Relaxed surfaces of Ca2Al3Si5 (Pm)

Miller indices refer to the conventional cell with roughly a = 7.1 Å, b = 4.2 Å, c = 6.9 Å, beta = 89.8°. A slab's termination, or an adsorbate's site, needn't be the most stable one. Unless it was free, the lattice is the bulk crystal's, which may come from another functional.

A (201) slab (12 Al, 8 Ca and 20 Si atoms), relaxed in r2SCAN with the first 17 atoms held:
40
Lattice="4.1832 0 0 0 15.5743 0 0 0 26.482" pbc="T T F"
Si 0 6.835 11.392
Si 2.092 14.549 11.471
Ca 2.092 4.617 11.618
Ca 0 12.332 11.611
Si 2.092 10.112 11.792
Si 0 2.453 11.854
Al 2.092 1.289 12.548
Al 0 9.057 12.611
Al 0 6.343 13.896
Si 2.092 14.095 13.871
Si 0 13.003 14.572
Si 2.092 5.143 14.652
Ca 0 2.925 14.792
Ca 2.092 10.785 14.799
Si 2.092 0.706 14.973
Si 0 8.62 15.034
Al 2.092 7.457 15.728
Al 0 9.532 8.037
Si 2.092 1.708 8.125
Si 0 0.655 8.245
Ca 0 6.135 8.441
Si 2.092 8.313 8.381
Si 2.092 3.986 8.477
Si 0 11.886 8.468
Ca 2.092 14.1 8.472
Al 0 2.938 9.423
Al 2.092 10.807 9.386
Al 0 0.186 10.738
Si 2.092 7.915 10.777
Al 0 15.2 15.817
Si 2.092 4.657 17.023
Al 0 12.442 17.031
Si 0 3.56 17.762
Ca 2.092 1.373 17.917
Si 2.092 11.282 17.878
Ca 0 9.098 17.952
Si 2.092 6.898 18.199
Si 0 14.804 18.315
Al 0 5.773 18.553
Al 2.092 13.576 18.57

A (11-1) slab (12 Al, 8 Ca and 20 Si atoms), relaxed in r2SCAN with the first 16 atoms held:
40
Lattice="8.1026 0 0 -2.1288 7.9948 0 0 0 26.5715" pbc="T T F"
Si 6.493 1.845 11.442
Si 5.453 5.756 11.502
Ca 3.78 3.227 11.649
Ca 2.774 7.216 11.692
Si 1.082 4.646 11.846
Si 2.268 0.679 11.913
Al -0.479 6.404 12.641
Al 0.574 2.346 12.664
Al 6.031 1.729 13.924
Si 4.929 5.711 13.907
Si 4.333 3.459 14.641
Si 3.294 7.37 14.701
Ca 1.62 4.841 14.847
Ca 2.743 0.835 14.891
Si -1.078 6.26 15.045
Si 0.108 2.292 15.112
Si 1.164 2.519 7.806
Al 0.062 6.477 8.011
Si 0.519 0.244 8.256
Si -0.535 4.107 8.366
Ca 5.951 1.607 8.455
Si 3.364 3.062 8.52
Ca 4.936 5.623 8.516
Si 2.298 7.065 8.588
Al 1.783 4.765 9.447
Al 2.789 0.812 9.464
Al 0.103 0.106 10.741
Si -1.023 4.107 10.764
Al 7.578 0.026 15.834
Al 6.493 3.941 15.88
Al 3.805 3.322 17.08
Si 2.723 7.303 17.094
Si 3.205 0.976 17.933
Si 2.139 5.07 17.934
Ca 0.566 2.447 18.033
Ca -0.548 6.44 17.994
Si 4.895 7.883 18.29
Si 6.062 3.895 18.399
Al 5.38 1.606 18.697
Al 4.342 5.565 18.699

A (001) slab (6 Al, 4 Ca and 10 Si atoms), relaxed in r2SCAN with the first 8 atoms held:
20
Lattice="4.1832 0 0 0 7.1379 0 0 0 27.0745" pbc="T T F"
Si 2.092 1.095 11.898
Si 0 4.768 11.928
Al 0 2.313 12.625
Si 2.092 5.889 12.582
Al 2.092 1.186 14.449
Al 0 4.69 14.461
Si 2.092 5.899 15.03
Si 0 2.333 15.171
Al 2.092 1.163 7.6
Al 0 4.73 7.599
Si 0 2.345 7.941
Si 2.092 5.91 7.962
Ca 2.092 3.537 10.021
Ca 0 7.112 9.987
Ca 2.092 3.545 16.948
Ca 0 7.047 16.933
Si 2.092 1.106 19.053
Si 0 4.738 19.181
Si 2.092 5.887 19.182
Al 0 2.282 19.467

A (101) slab (9 Al, 6 Ca and 15 Si atoms), relaxed in r2SCAN with the first 10 atoms held:
30
Lattice="4.1832 0 0 0 9.9298 0 0 0 28.5554" pbc="T T F"
Si 2.092 7.485 12.498
Al 0 6.223 12.936
Ca 0 9.645 13.037
Al 0 3.24 13.284
Si 2.092 1.861 13.615
Si 0 5.033 15.091
Al 2.092 3.708 15.376
Ca 2.092 7.159 15.561
Si 2.092 0.662 15.742
Si 0 9.333 16.057
Si 2.092 2.489 7.471
Al 0 1.316 7.9
Ca 0 4.635 7.926
Al 0 8.211 8.467
Si 2.092 6.865 8.557
Si 0 0.158 10.107
Al 2.092 8.731 10.37
Ca 2.092 2.301 10.536
Si 2.092 5.766 10.749
Si 0 4.506 11.052
Si 2.092 2.336 17.527
Al 0 1.089 18.113
Ca 0 4.622 18.054
Al 0 8.167 18.304
Si 2.092 6.766 18.423
Si 0 9.788 20.345
Al 2.092 8.395 20.445
Ca 2.092 2.292 20.637
Si 2.092 5.832 20.675
Si 0 4.578 21.075
